Relaxed structures: amorphous SiO2/HfO2 with an oxide layer of 50% Be and 50% Sr

Each slab has the added oxide between SiO2 below and HfO2 above. Learned potentials melted, quenched and relaxed it. DFT then relaxed only its middle, for up to 12 steps.

A slab (Be4Hf24O104Si24Sr4), relaxed in r2SCAN:
160
Lattice="10.5 0 0 0 10.5 0 0 0 28" pbc="T T F"
O 4.412 6.795 5.061
O 7.144 5.593 5.162
O 6.762 8.245 5.2
O 9.366 8.758 5.209
O 7.743 0.365 5.395
O 1.712 7.989 5.391
O 9.973 4.476 5.643
O 1.966 5.513 5.597
Si 6.051 6.814 5.576
Si 2.872 6.86 5.781
Si 7.913 9.271 5.789
O 7.751 3.126 5.94
Si 8.308 4.665 5.966
Si 0.274 8.526 6.029
O 5.55 1.588 6.07
Si 7.18 1.645 6.27
Si 0.908 4.649 6.503
O 0.64 10.018 6.52
O 3.124 0.401 6.621
O 1.903 3.441 7.026
Si 4.538 0.977 7.188
O 5.881 6.712 7.188
O 10.245 7.582 7.229
O 8.402 5.485 7.363
O 3.268 7.054 7.359
O 7.734 9.245 7.438
Si 1.796 0.036 7.491
O 4.245 4.676 7.563
O 7.498 1.3 7.848
O 0.429 5.288 7.935
Si 4.544 6.226 7.946
Si 3.195 3.532 8.038
Si 9.655 6.299 8.014
O 5.365 10.351 8.039
O 4.045 2.17 8.146
O 1.057 1.199 8.386
Si 6.973 10.341 8.397
O 2.264 9.379 8.537
O 4.78 6.75 9.476
O 2.775 3.824 9.582
O 9.402 6.542 9.611
O 7.151 9.901 9.878
Si 0.53 1.068 9.962
Si 2.019 9.082 10.101
O 0.888 7.959 10.153
O 9.563 0.43 10.342
O 0.546 2.599 10.475
O 1.57 0.03 10.728
O 0.908 5.255 10.682
Si 0.122 6.662 10.721
O 4.863 0.716 10.825
Si 1.61 3.817 10.759
Si 4.662 7.605 10.857
O 3.264 8.421 10.893
Si 6.102 10.315 11.071
O 5.67 8.762 11.472
Sr 4.589 2.879 11.608
Si 8.831 0.077 11.793
O 6.522 4.361 11.845
O 7.257 0.632 11.951
O 4.792 6.499 12.029
O 2.321 3.475 12.138
O 8.635 9.019 12.207
O 10.438 6.957 12.288
Si 6.15 5.695 12.616
O 7.328 6.797 12.741
O 9.65 0.897 12.894
Si 7.966 8.129 13.436
Sr 7.483 2.726 13.541
O 5.137 1.955 13.908
Sr 1.395 2.11 13.92
Si 0.088 7.05 13.909
Sr 4.503 8.69 14.043
O 5.593 5.252 14.062
O 6.886 8.896 14.344
Be 9.499 0.641 14.44
O 9.188 7.694 14.413
O 1.255 8.159 14.381
O 0.194 5.527 14.452
O 2.811 0.021 14.635
O 9.651 2.458 14.896
O 0.257 0.038 15.114
O 8.085 0.568 15.236
Si 1.532 9.605 15.217
O 3.54 6.985 15.44
O 3.215 3.546 15.517
O 7.969 4.278 15.461
Hf 4.356 5.222 15.55
Hf 4.445 1.38 15.59
Be 7.063 9.855 15.701
Hf 9.94 4.297 15.89
Be 8.753 1.693 16.012
O 5.31 10.144 16.109
O 1.989 9.212 16.745
O 5.725 2.378 16.943
O 0.628 2.818 16.89
O 5.826 5.313 16.954
O 0.975 5.612 16.958
O 7.318 9.214 17.167
O 3.155 1.681 17.297
Hf 7.277 3.833 17.288
Hf 2.443 7.277 17.297
O 8.59 2.275 17.386
O 3.351 5.398 17.448
Hf 2.363 3.617 17.54
O 9.069 4.76 17.766
Be 2.583 0.397 18.111
O 4.246 7.542 18.236
O 9.544 7.539 18.321
Hf 5.495 9.179 18.276
Hf 10.293 1.92 18.679
Hf 10.465 5.876 18.707
O 3.958 10.471 18.71
O 9.321 0.268 18.836
Hf 4.912 1.807 18.763
Hf 4.916 5.481 18.762
Hf 8.461 9.027 18.785
O 1.406 0.782 19.002
O 3.934 3.635 18.953
O 1.567 7.174 19.085
O 6.423 0.407 19.156
O 1.075 3.921 19.157
O 6.487 4.06 19.161
O 6.724 7.751 19.205
O 0.047 2.195 20.775
O 5.293 2.196 20.799
O 0.046 5.694 20.775
O 5.292 5.695 20.798
O 0.045 9.194 20.775
O 5.292 9.195 20.799
O 2.575 2.188 20.984
O 7.82 2.197 20.982
O 2.574 5.69 20.981
O 7.819 5.695 20.983
O 2.575 9.191 20.984
O 7.817 9.196 20.985
Hf 1.461 0.44 21.263
Hf 6.705 0.446 21.28
Hf 1.46 3.939 21.26
Hf 6.705 3.945 21.281
Hf 1.46 7.441 21.26
Hf 6.705 7.444 21.28
Hf 4.04 2.189 22.382
Hf 9.297 2.195 22.363
Hf 4.039 5.689 22.38
Hf 9.297 5.693 22.362
Hf 4.04 9.189 22.382
Hf 9.296 9.194 22.362
O 0.088 0.444 22.73
O 0.091 3.941 22.731
O 0.089 7.445 22.729
O 2.892 0.439 22.803
O 5.335 0.443 22.754
O 8.149 0.447 22.797
O 2.893 3.94 22.798
O 5.336 3.943 22.756
O 8.151 3.946 22.799
O 2.892 7.439 22.798
O 5.336 7.441 22.755
O 8.15 7.444 22.797

A slab (Be4Hf24O104Si24Sr4), relaxed in r2SCAN:
160
Lattice="10.5 0 0 0 10.5 0 0 0 28" pbc="T T F"
O 4.008 6.889 5.101
O 0.987 2.714 5.239
O 1.86 5.415 5.227
O 1.375 8.033 5.284
O 0.278 0.039 5.431
O 5.607 4.732 5.471
O 6.736 7.254 5.485
O 9.162 8.438 5.639
Si 2.464 6.873 5.697
O 5.872 1.86 5.822
Si 5.41 6.345 5.795
Si 0.933 4.253 5.86
Si 0.179 8.973 5.938
O 9.908 4.815 5.966
Si 1.073 1.298 6.09
O 6.916 9.828 6.084
O 2.594 0.757 6.311
Si 6.163 3.413 6.288
O 7.766 3.491 6.307
Si 7.649 8.38 6.276
Si 6.219 0.589 6.819
Si 8.824 4.387 7.106
O 2.664 7.051 7.317
O 1.383 4.031 7.39
O 5.21 6.527 7.393
O 4.829 0.07 7.515
O 0.377 8.959 7.536
O 0.527 1.597 7.62
Si 3.307 0.58 7.766
O 5.564 3.476 7.789
O 8.032 5.595 7.786
O 7.292 1.156 7.931
O 7.77 8.082 7.887
Si 3.836 6.4 8.244
O 9.531 3.603 8.347
O 3.392 2.081 8.389
Si 0.557 3.048 8.368
O 3.46 4.846 8.367
Si 4.21 3.451 8.652
O 2.446 10.055 8.729
Si 7.932 6.812 8.831
Si 1.117 9.14 8.949
Si 7.518 1.443 9.486
O 4.134 7.159 9.617
O 1.342 7.671 9.638
O 9.256 7.108 9.655
O 9.021 1.096 9.913
O 1.139 3.038 9.876
O 6.739 6.493 9.854
O 7.154 2.914 9.991
O 0.3 9.865 10.136
O 4.576 3.446 10.303
O 6.44 0.652 10.504
O 0.234 5.353 10.508
Si 0.12 6.969 10.494
Si 5.43 7.091 10.633
Si 9.501 10.458 10.972
Be 6.226 2.213 11.053
Si 1.137 4.141 11.103
Be 6.761 9.655 11.123
O 5.714 8.533 11.213
O 8.298 9.386 11.222
O 2.591 4.803 11.313
Si 4.142 4.475 11.554
O 5.017 5.836 11.611
Sr 8.416 4.228 11.713
O 0.03 7.61 11.946
O 10.088 0.476 12.349
O 0.418 3.614 12.406
O 6.565 2.618 12.465
Sr 1.565 9.559 12.495
O 4.263 3.723 12.972
O 8.021 6.146 13.055
Hf 8.848 7.97 13.336
Si 5.562 2.917 13.696
O 7.308 9.051 13.825
Be 0.004 4.06 13.881
O 8.979 3.829 14.078
O 4.863 1.542 14.188
O 0.041 8.959 14.257
Sr 9.064 1.319 14.553
O 6.198 3.961 14.735
O 2.469 9.696 14.788
O 0.939 4.629 14.906
Hf 7.847 5.355 15.012
O 8.616 7.319 15.184
O 2.23 1.719 15.482
Sr 3.146 4.022 15.509
Si 1.124 8.987 15.473
Hf 3.84 0.539 15.62
O 1.7 7.531 15.846
Hf 7.035 8.588 15.807
O 7.434 0.192 15.852
O 6.282 6.582 16.072
Be 0.279 5.153 16.163
O 9.264 5.162 16.459
O 10.006 2.118 16.718
O 5.147 9.585 16.659
O 0.44 9.826 16.716
O 4.828 2.018 16.769
O 3.632 5.948 16.98
Hf 1.277 1.389 17.24
Si 2.259 6.795 17.219
Hf 6.604 0.976 17.424
O 0.998 5.777 17.435
O 8.12 8.625 17.456
O 2.972 0.261 17.606
O 7.387 2.758 17.579
O 2.312 2.961 17.936
Hf 5.617 6.002 17.956
O 7.501 5.744 18.349
O 2.595 7.997 18.252
Hf 9.437 5.909 18.435
Hf 9.528 9.508 18.449
Hf 9.082 2.414 18.491
Hf 4.072 9.286 18.512
Hf 4.076 2.513 18.578
O 8.12 0.543 18.682
O 5.095 4.18 18.871
O 5.335 7.725 18.918
O 5.181 0.668 19.018
O 0.158 0.802 18.962
O 10.088 4.114 19.025
O 10.257 7.714 18.998
O 9.235 2.43 20.646
O 9.238 5.932 20.643
O 9.235 9.441 20.643
O 3.984 2.427 20.657
O 3.984 5.926 20.657
O 3.981 9.434 20.658
O 1.266 2.431 20.849
O 1.267 5.929 20.845
O 6.513 5.931 20.844
O 6.51 9.431 20.845
O 6.513 2.428 20.851
O 1.264 9.433 20.85
Hf 0.15 0.683 21.131
Hf 5.396 0.68 21.141
Hf 0.152 4.179 21.128
Hf 5.399 4.179 21.138
Hf 0.154 7.68 21.127
Hf 5.398 7.68 21.138
Hf 2.736 2.428 22.243
Hf 7.99 2.429 22.234
Hf 2.735 5.926 22.241
Hf 7.989 5.931 22.228
Hf 2.734 9.43 22.244
Hf 7.987 9.431 22.23
O 4.032 0.679 22.619
O 9.284 0.683 22.606
O 4.033 4.176 22.614
O 9.283 4.182 22.599
O 4.033 7.679 22.614
O 9.285 7.683 22.596
O 1.588 0.681 22.665
O 6.842 0.678 22.663
O 1.588 4.18 22.665
O 6.843 4.184 22.659
O 1.591 7.678 22.659
O 6.844 7.682 22.657

A slab (Be4Hf24O104Si24Sr4), relaxed in r2SCAN:
160
Lattice="10.5 0 0 0 10.5 0 0 0 28" pbc="T T F"
O 7.545 0.778 5.103
O 10.329 0.141 5.219
O 1.851 8.677 5.331
O 4.796 1.503 5.447
O 2.401 5.958 5.549
O 2.276 0.732 5.597
O 6.737 3.185 5.615
Si 8.825 0.057 5.831
O 4.416 7.71 5.832
O 8.548 8.969 5.826
Si 6.364 1.635 5.86
Si 1.202 10.078 5.924
O 6.147 5.694 6.027
Si 2.773 7.508 5.984
O 2.776 3.269 6.107
Si 3.366 1.736 6.214
Si 2.027 4.667 6.517
O 0.393 4.509 6.563
Si 6.69 4.343 6.727
O 9.346 6.672 6.768
Si 5.548 6.995 6.788
Si 8.456 7.984 7.092
O 8.212 4.478 7.27
O 6.854 7.806 7.3
O 8.913 0.657 7.364
O 6.475 1.238 7.442
Si 9.656 5.201 7.378
O 0.888 9.844 7.515
O 2.497 7.604 7.584
O 3.584 1.217 7.729
O 5.593 3.934 7.87
O 2.55 5.073 8.005
O 4.798 6.534 8.149
Si 7.773 1.135 8.426
O 9.142 8.653 8.397
Si 3.217 6.475 8.495
Si 0.05 9.358 8.817
O 10.115 5.268 8.926
O 7.699 2.59 9.119
Si 4.03 1.489 9.32
Si 6.384 3.568 9.288
O 7.594 0.059 9.607
O 0.273 0.22 9.716
O 7.272 4.935 9.732
O 5.076 2.687 9.844
O 0.412 8.209 9.931
O 4.674 0.144 9.986
O 2.56 1.71 10.06
Si 8.89 5.223 10.109
O 3.118 6.334 10.101
Si 1.565 0.503 10.689
O 2.499 9.666 10.821
O 9.418 3.942 10.943
O 9.017 6.627 10.915
O 4.761 8.146 10.959
Si 4.102 9.62 11.129
Si 7.926 0.063 11.207
Si 9.891 7.991 11.209
Si 4.01 6.748 11.416
O 8.65 1.469 11.485
O 8.865 9.251 11.46
Sr 1.381 3.432 11.895
Si 8.535 3.003 11.982
O 5.051 5.668 12.034
O 1.115 1.007 12.117
O 7.08 3.649 12.107
O 6.645 0.078 12.174
O 0.34 7.959 12.514
O 2.943 7.199 12.551
Be 5.989 4.555 12.748
Be 1.436 6.843 12.683
O 4.274 10.011 12.719
O 0.955 5.482 13.077
O 9.627 3.026 13.184
Si 5.624 0.176 13.471
Sr 0.962 9.975 13.893
O 2.363 3.221 14.098
O 5.166 1.542 14.153
O 5.827 4.394 14.319
Sr 4.806 7.307 14.345
O 6.257 9.596 14.549
Si 9.364 2.566 14.743
O 7.759 2.546 14.864
O 9.943 1.044 14.985
Hf 1.192 4.881 14.965
O 3.283 5.475 14.998
Hf 4.027 3.503 15.094
Be 7.065 3.859 15.175
O 10.134 3.719 15.545
Be 7.248 8.752 15.487
O 6.977 7.262 15.641
O 1.223 6.518 16.193
Sr 6.288 0.882 16.544
O 4.07 2.139 16.628
O 7.444 4.455 16.568
O 8.17 9.539 16.554
O 2.063 4.034 16.703
O 1.117 9.746 16.74
O 4.539 7.207 16.821
O 4.689 4.629 16.898
O 4.225 9.947 16.879
Hf 9.815 0.47 16.987
Hf 2.909 5.96 17.118
Hf 6.251 6.034 17.098
Hf 2.706 0.735 17.435
O 0.834 1.708 17.471
O 8.569 1.857 17.475
O 9.708 7.523 18.349
Hf 1.178 3.445 18.427
Hf 7.927 3.51 18.372
Hf 0.927 8.484 18.414
Hf 4.568 8.692 18.367
O 6.216 2.335 18.474
Hf 4.545 3.31 18.473
O 2.663 7.5 18.469
O 6.471 7.453 18.474
Hf 8.058 8.661 18.483
O 9.832 4.273 18.796
O 6.281 9.912 18.849
O 9.791 10.042 18.842
O 2.869 2.172 18.866
O 2.794 4.809 18.918
O 6.324 4.853 18.906
O 2.756 9.961 18.954
O 4.545 3.578 20.548
O 8.047 3.58 20.547
O 1.037 8.829 20.544
O 4.546 8.828 20.544
O 8.056 8.83 20.544
O 1.044 3.578 20.551
O 1.044 0.857 20.738
O 4.545 0.853 20.739
O 8.047 0.856 20.735
O 1.042 6.104 20.74
O 4.543 6.103 20.741
O 8.044 6.106 20.735
Hf 2.792 4.989 21.034
Hf 6.295 4.989 21.03
Hf 9.792 4.987 21.031
Hf 2.792 10.242 21.027
Hf 6.298 10.241 21.025
Hf 9.795 10.237 21.029
Hf 1.044 2.322 22.133
Hf 4.545 2.325 22.13
Hf 8.047 2.323 22.129
Hf 1.041 7.576 22.128
Hf 4.545 7.575 22.127
Hf 8.046 7.575 22.126
O 2.795 3.618 22.506
O 6.296 3.617 22.501
O 9.79 3.615 22.505
O 2.791 8.868 22.495
O 6.297 8.868 22.495
O 9.795 8.867 22.506
O 2.794 1.176 22.554
O 6.296 1.176 22.553
O 9.795 1.172 22.556
O 2.793 6.429 22.555
O 6.295 6.428 22.554
O 9.792 6.424 22.556

A slab (Be4Hf24O104Si24Sr4), relaxed in r2SCAN:
160
Lattice="10.5 0 0 0 10.5 0 0 0 28" pbc="T T F"
O 6.318 6.711 5.147
O 3.939 5.173 5.17
O 8.316 8.392 5.326
O 1.421 1.264 5.401
O 9.181 1.003 5.467
O 1.202 4.577 5.466
O 3.978 0.631 5.602
O 5.67 9.144 5.634
O 0.269 9.429 5.602
O 8.992 4.563 5.664
O 10.44 6.802 5.673
O 6.534 1.057 5.826
Si 5.37 5.598 5.839
Si 6.825 8.054 5.909
Si 0.126 0.5 5.985
O 6.305 4.277 5.995
Si 9.786 8.22 6.032
Si 2.709 4.539 6.058
Si 10.389 5.257 6.146
Si 5.329 0.082 6.277
Si 2.78 1.459 6.27
O 3.137 3.019 6.355
Si 7.97 1.132 6.549
Si 7.769 4.099 6.654
O 8.038 2.604 7.184
O 4.993 6.322 7.24
O 2.613 5.385 7.442
O 7.034 8.044 7.538
O 0.086 0.824 7.597
O 9.595 8.329 7.648
O 8.042 10.459 7.661
O 2.591 0.856 7.771
O 10.423 5.112 7.781
O 5.168 0.045 7.899
O 7.86 4.992 8.004
Si 8.206 8.943 8.226
Si 3.793 6.082 8.283
Si 1.27 0.757 8.698
Si 9.235 4.966 8.873
O 3.432 7.434 9.039
O 4.366 4.911 9.321
Si 4.755 0.567 9.374
O 4.128 2.097 9.476
O 1.15 9.869 9.524
O 9.764 3.61 9.584
O 8.197 8.966 9.81
O 0.99 1.792 9.883
O 2.147 3.961 10.036
O 9.141 6.119 10.003
O 3.846 9.876 10.007
Si 3.742 3.597 10.085
O 6.1 0.561 10.284
Si 0.677 3.302 10.368
Si 3.621 8.302 10.402
Si 1.224 9.53 11.114
O 2.206 8.249 11.213
O 4.758 7.662 11.342
Si 8.638 9.02 11.342
O 4.399 3.601 11.565
Si 8.97 6.089 11.647
O 10.221 9.175 11.646
Si 6.37 0.36 11.869
O 0.317 3.659 11.877
O 8.235 7.591 12.019
O 7.946 10.352 12.003
O 1.78 0.173 12.08
O 7.982 4.925 12.108
Sr 5.703 5.571 12.302
O 10.391 6.189 12.398
Be 4.675 2.37 12.453
O 6.17 1.807 12.588
O 5.44 9.815 12.633
Be 0.777 4.952 12.673
Be 5.139 8.327 12.718
Sr 8.735 2.554 13.161
O 3.612 1.695 13.275
Si 2.181 0.934 13.473
O 0.999 1.974 13.793
O 1.813 4.739 13.778
O 5.353 7.412 13.915
Be 1.455 3.328 14.362
Sr 9.903 7.909 14.382
O 2.437 10.365 14.662
Sr 5.228 0.459 14.887
O 8.153 3.793 15.039
O 7.337 9.242 15.121
O 10.246 5.632 15.158
O 7.84 6.457 15.196
O 1.822 7.63 15.443
O 7.351 1.336 15.568
Si 8.763 5.189 15.59
Hf 6.295 7.647 15.679
Hf 1.767 5.621 15.802
O 1.429 3.471 15.871
Hf 2.411 9.298 16.42
O 4.353 8.786 16.502
O 9.723 8.858 16.62
O 4.237 1.547 16.806
O 3.44 4.715 16.828
Hf 8.104 10.188 16.77
O 9.464 1.361 16.886
Hf 7.885 2.726 16.967
O 8.78 4.724 17.155
O 5.757 6.43 17.234
Hf 2.597 2.686 17.274
O 1.677 0.817 17.425
O 0.943 5.949 17.575
O 6.823 8.762 17.62
O 6.2 3.441 17.869
O 7.082 0.988 18.059
O 1.731 8.645 18.141
Hf 4.844 4.962 18.24
Hf 10.365 8.242 18.434
Hf 0.052 1.365 18.524
Hf 5.257 1.497 18.526
Hf 5.066 8.323 18.457
O 1.129 3.167 18.584
Hf 10.24 4.775 18.586
O 9.487 10.059 18.949
O 9.118 2.965 18.956
O 3.884 3.078 18.978
O 4.345 10.145 18.963
O 9.345 6.591 19.063
O 4.024 6.656 19.061
O 10.463 4.849 20.648
O 10.465 8.347 20.649
O 5.213 1.34 20.653
O 10.463 1.339 20.651
O 5.214 4.845 20.652
O 5.214 8.346 20.652
O 2.686 1.35 20.846
O 7.935 1.351 20.846
O 2.686 4.849 20.847
O 7.935 4.849 20.844
O 2.686 8.348 20.845
O 7.937 8.348 20.846
Hf 3.8 3.1 21.139
Hf 9.049 3.101 21.135
Hf 3.801 6.6 21.136
Hf 9.052 6.599 21.133
Hf 3.802 10.099 21.135
Hf 9.052 10.099 21.133
Hf 1.216 1.346 22.235
Hf 6.466 1.347 22.237
Hf 1.215 4.848 22.234
Hf 6.466 4.848 22.237
Hf 1.215 8.348 22.235
Hf 6.467 8.347 22.236
O 5.173 3.098 22.61
O 10.423 3.1 22.604
O 5.173 6.602 22.608
O 10.422 6.6 22.606
O 5.173 10.1 22.608
O 10.422 10.099 22.606
O 2.363 3.098 22.662
O 7.614 3.1 22.662
O 2.363 6.598 22.66
O 7.615 6.597 22.661
O 2.363 10.098 22.659
O 7.614 10.098 22.659

A slab (Be4Hf24O104Si24Sr4), relaxed in r2SCAN:
160
Lattice="10.5 0 0 0 10.5 0 0 0 29" pbc="T T F"
O 1.486 5.811 5.448
O 1.448 0.438 5.741
O 2.027 2.975 5.703
O 0.643 8.482 5.804
O 9.312 0.175 6.122
O 3.98 1.221 6.119
O 10.128 4.132 6.2
Si 1.259 4.335 6.161
O 6.756 0.891 6.284
Si 2.407 1.551 6.437
Si 1.515 7.2 6.357
O 5.111 9.277 6.365
Si 0.287 9.986 6.363
O 3.102 7.544 6.57
Si 5.26 0.381 6.69
Si 8.188 0.898 7.096
Si 4.492 8.036 7.248
O 8.543 2.497 7.423
O 7.865 5.227 7.377
O 5.612 6.841 7.444
Si 9.067 4.085 7.456
O 1.867 4.511 7.664
O 0.76 6.857 7.763
O 0.387 9.993 7.987
O 2.063 1.444 8.068
Si 6.961 6.324 8.243
O 5.217 0.581 8.29
O 8.077 10.421 8.442
Si 0.943 5.465 8.584
O 10.018 4.666 8.707
O 7.754 7.709 8.675
O 4.125 8.691 8.705
Si 0.948 0.635 8.988
Si 7.798 9.157 9.366
Si 4.861 9.972 9.398
O 6.56 5.812 9.737
O 10.276 1.403 9.77
O 1.778 5.587 9.954
O 6.266 9.322 9.98
O 1.728 10.196 10.048
O 8.986 9.107 10.422
O 4.117 10.442 10.735
Sr 4.806 7.334 10.999
O 8.836 6.633 11.109
Si 7.456 5.791 11.189
Si 9.72 1.546 11.335
O 8.105 1.795 11.309
Si 2.576 0.084 11.366
O 7.867 4.281 11.357
O 3.971 4.863 11.528
Si 2.4 5.393 11.45
Si 9.295 8.084 11.65
O 2.07 1.495 11.848
O 5.713 2.88 11.917
O 2.636 6.95 11.89
O 10.495 2.765 11.979
Si 7.337 2.964 12.144
O 0.334 7.998 12.061
O 9.915 0.231 12.281
O 6.499 6.468 12.27
O 1.494 4.535 12.398
O 2.531 9.422 12.494
Si 4.574 3.758 12.698
Si 1.508 2.854 12.76
Si 1.761 8.019 12.819
O 8.403 8.645 12.892
O 3.246 3.001 13.181
Si 9.003 10.107 13.506
O 7.694 3.164 13.708
O 7.806 0.494 13.988
O 5.224 4.307 14.073
O 1.023 2.74 14.297
O 1.925 7.515 14.297
O 10.104 9.599 14.585
Sr 6.821 7.111 14.659
Be 7.989 1.834 14.79
Be 6.565 3.741 14.872
O 10 6.891 15.057
Be 1.08 6.663 15.253
Be 0.336 1.825 15.399
Sr 9.619 4.411 15.522
O 9.335 2.022 15.601
Sr 3.185 3.412 15.626
O 6.646 2.276 15.731
O 7.192 5.014 15.681
Si 9.795 8.403 15.675
O 1.526 5.45 16.139
O 8.211 8.561 16.061
O 1.439 1.56 16.432
O 0.507 8.524 16.745
O 5.075 4.06 17.385
Hf 7.034 1.597 17.535
O 5.884 7.156 17.49
O 5.96 10.291 17.613
Hf 6.726 5.245 17.669
O 8.441 0.094 17.816
O 3.224 7.056 17.797
O 3.244 10.397 17.848
O 7.938 3.509 17.931
O 8.326 6.76 17.903
Hf 7.272 8.703 17.972
O 2.602 3.483 18.097
Hf 1.876 5.472 18.15
Hf 2.016 8.714 18.096
Hf 1.871 1.474 18.297
O 10.489 4.896 18.589
O 5.613 1.886 18.997
O 0.972 7.185 19.03
O 0.908 10.167 18.969
O 0.133 2.027 19.116
Hf 4.383 3.59 19.248
Hf 4.62 7.062 19.348
Hf 4.668 10.476 19.289
Hf 9.566 0.189 19.433
Hf 9.271 3.486 19.428
Hf 9.569 6.771 19.404
O 5.672 5.293 19.494
O 5.844 8.717 19.578
O 8.669 8.722 19.689
O 3.133 5.321 19.839
O 3.264 1.683 19.875
O 8.26 1.722 19.928
O 3.258 8.734 19.854
O 8.382 5.233 20.002
O 9.612 0.002 21.528
O 4.369 3.495 21.538
O 9.613 3.5 21.532
O 4.369 6.987 21.543
O 9.616 6.997 21.533
O 4.365 10.493 21.54
O 7.084 0.003 21.732
O 1.838 3.487 21.726
O 7.087 3.505 21.737
O 1.842 6.986 21.731
O 7.087 6.999 21.735
O 1.838 10.488 21.724
Hf 2.954 1.739 22.018
Hf 8.2 1.752 22.017
Hf 2.957 5.236 22.021
Hf 8.202 5.251 22.021
Hf 2.955 8.739 22.023
Hf 8.199 8.752 22.015
Hf 0.366 3.488 23.116
Hf 5.615 3.498 23.128
Hf 0.367 6.988 23.117
Hf 5.618 6.995 23.13
Hf 0.365 10.49 23.112
Hf 5.616 10.498 23.126
O 1.514 1.736 23.539
O 4.322 1.747 23.495
O 6.765 1.749 23.548
O 9.572 1.748 23.488
O 1.511 5.235 23.54
O 4.319 5.239 23.503
O 9.57 5.246 23.494
O 1.51 8.738 23.54
O 4.319 8.745 23.502
O 6.761 8.749 23.545
O 9.569 8.751 23.486
O 6.764 5.251 23.554

A slab (Be4Hf24O104Si24Sr4), relaxed in r2SCAN:
160
Lattice="10.5 0 0 0 10.5 0 0 0 28" pbc="T T F"
O 3.78 10.468 5.013
O 1.109 0.936 5.092
O 9.047 0.356 5.302
O 6.567 9.819 5.272
O 8.426 7.992 5.43
Si 2.573 0.771 5.772
Si 8.095 9.594 5.804
Si 10.237 1.318 5.927
O 10.096 2.97 5.937
O 6.473 6.124 5.929
Si 5.128 10.182 5.937
O 3.135 2.263 6.111
O 8.878 5.301 6.176
Si 7.968 6.648 6.286
O 5.051 3.951 6.456
O 5.435 1.147 6.619
O 4.681 8.892 6.822
Si 4.541 2.48 6.907
Si 9.962 4.317 6.899
Si 5.628 5.337 7.079
O 0.673 5.413 7.178
O 2.347 10.496 7.208
O 8.275 9.634 7.417
O 10.433 0.871 7.481
O 2.32 7.533 7.597
O 4.578 6.407 7.687
Si 3.906 7.888 7.836
O 7.896 7.128 7.855
Si 0.96 6.769 8.072
O 10.276 7.886 8.06
Si 1.273 0.52 8.312
O 9.624 3.639 8.346
O 6.603 4.826 8.278
Si 8.754 8.41 8.368
O 4.354 2.448 8.514
O 1.937 1.756 9.106
O 4.118 8.492 9.321
O 0.609 10.149 9.503
O 1.34 6.226 9.557
Si 3.245 2.493 9.687
Si 9.308 4.066 9.855
Si 6.533 4.462 9.885
O 8.762 8.928 9.877
O 2.812 4.03 9.979
O 7.811 3.515 10.126
O 9.312 5.633 10.171
Si 2.342 5.46 10.546
Si 9.931 9.825 10.558
O 5.467 3.562 10.707
O 6.496 5.85 10.703
O 3.587 6.44 10.871
Si 4.01 8.012 10.865
O 3.891 1.711 10.981
O 10.148 3.236 10.995
O 9.055 0.416 11.389
Be 8.707 5.968 11.518
O 5.455 8.098 11.607
O 0.305 8.987 11.645
O 2.97 8.954 11.642
Si 5.25 2.287 11.709
O 6.516 1.208 11.785
O 1.588 5.202 11.948
Si 6.466 6.868 11.983
O 8.037 7.29 12.031
Si 1.679 9.664 12.347
O 1.627 0.724 12.357
Si 7.971 0.945 12.466
Si 9.579 3.485 12.492
O 8.775 4.876 12.657
O 8.512 2.382 13.048
O 4.965 2.744 13.219
O 6.049 6.228 13.399
O 0.364 3.517 13.516
Si 1.248 4.901 13.473
Sr 9.675 8.108 13.551
O 8.016 0.012 13.826
O 1.54 9.058 13.857
Sr 2.669 2.013 13.988
O 0.506 6.19 14.122
Sr 6.641 4.12 14.277
O 2.478 4.684 14.497
Be 2.842 9.101 14.67
O 3.367 7.69 15.013
O 3.559 10.383 15.119
Sr 5.718 7.582 15.351
O 8.296 8.19 15.485
Hf 1.954 6.503 15.565
Hf 8.111 10.337 15.858
O 0.787 7.918 16.515
O 6.341 9.945 16.504
O 8.133 1.778 16.735
O 5.526 5.13 16.652
O 2.9 2.148 16.797
O 0.234 2.342 16.809
O 8.181 5.396 16.752
Hf 4.085 0.387 16.935
O 5.358 2.138 16.886
O 0.188 5.416 16.902
Hf 9.249 7.183 16.989
O 2.918 5.588 17.089
O 9.472 9.511 17.244
Hf 9.34 3.686 17.279
Hf 4.001 3.809 17.341
O 4.388 8.822 17.455
O 2.293 0.029 18.004
O 7.47 7.454 18.072
Hf 1.392 1.978 18.305
Hf 6.613 5.455 18.295
Be 3.818 7.663 18.28
Hf 1.01 8.978 18.328
Hf 6.679 1.913 18.398
Be 9.119 10.46 18.385
Hf 1.407 5.527 18.538
Hf 6.201 9.038 18.485
O 7.721 3.681 18.562
O 2.459 3.744 18.72
O 2.362 7.473 18.708
O 7.671 0.116 18.764
O 5.144 0.387 18.893
O 5.206 3.847 18.931
O 10.426 3.809 18.945
O 10.267 7.264 18.883
O 10.451 0.366 18.995
O 5.12 7.115 18.967
O 1.099 2.03 20.583
O 6.352 2.031 20.588
O 1.102 5.527 20.581
O 6.351 5.532 20.589
O 1.101 9.028 20.583
O 6.355 9.028 20.587
O 3.827 2.033 20.785
O 9.072 2.032 20.776
O 3.825 5.534 20.783
O 9.075 5.534 20.776
O 3.824 9.035 20.785
O 9.076 9.032 20.777
Hf 4.94 0.283 21.076
Hf 10.19 0.283 21.064
Hf 4.941 3.785 21.073
Hf 10.189 3.783 21.062
Hf 4.939 7.285 21.075
Hf 10.191 7.283 21.064
Hf 2.353 2.032 22.169
Hf 7.606 2.03 22.17
Hf 2.353 5.53 22.169
Hf 7.608 5.533 22.17
Hf 2.351 9.031 22.17
Hf 7.608 9.029 22.17
O 1.06 0.282 22.538
O 6.314 0.281 22.545
O 1.059 3.783 22.537
O 6.313 3.785 22.546
O 1.059 7.282 22.538
O 6.312 7.287 22.545
O 3.5 0.283 22.6
O 8.755 0.281 22.592
O 3.501 3.783 22.597
O 8.754 3.783 22.589
O 3.499 7.283 22.598
O 8.756 7.281 22.593
